Relaxed crystal structures

Tl4Mg3F10 (I4/mmm), relaxed in r2SCAN:
{"group": "I4/mmm", "cell": {"a": 4.05, "c": 30.534}, "sites": [["Tl", "4e", 0, 0, 0.2959], ["Tl", "4e", 0, 0, 0.4325], ["Mg", "2a", 0, 0, 0], ["Mg", "4e", 0, 0, 0.1342], ["F", "4c", 0, 0.5, 0], ["F", "4e", 0, 0, 0.0671], ["F", "4e", 0, 0, 0.1987], ["F", "8g", 0, 0.5, 0.135]]}

Rb4Mg3F10 (I4/mmm), relaxed in r2SCAN:
{"group": "I4/mmm", "cell": {"a": 4.057, "c": 30.017}, "sites": [["Rb", "4e", 0, 0, 0.2964], ["Rb", "4e", 0, 0, 0.4323], ["Mg", "2a", 0, 0, 0], ["Mg", "4e", 0, 0, 0.1353], ["F", "4c", 0, 0.5, 0], ["F", "4e", 0, 0, 0.0676], ["F", "4e", 0, 0, 0.2017], ["F", "8g", 0, 0.5, 0.1355]]}

BaMg2F6 (P4/mmm), relaxed in r2SCAN:
{"group": "P4/mmm", "cell": {"a": 3.951, "c": 8.314}, "sites": [["Ba", "1a", 0, 0, 0], ["Mg", "2h", 0.5, 0.5, 0.2761], ["F", "1c", 0.5, 0.5, 0], ["F", "1d", 0.5, 0.5, 0.5], ["F", "4i", 0, 0.5, 0.2277]]}

BaMg2F6 (Pnma), relaxed in r2SCAN:
{"group": "Pnma", "cell": {"a": 10.821, "b": 7.893, "c": 5.756}, "sites": [["Ba", "4c", 0.455, 0.25, 0.0405], ["Mg", "8d", 0.3578, 0.502, 0.553], ["F", "8d", 0.2907, 0.4683, 0.8686], ["F", "8d", 0.5262, 0.471, 0.7152], ["F", "4c", 0.6339, 0.25, 0.3762], ["F", "4c", 0.3606, 0.25, 0.4953]]}
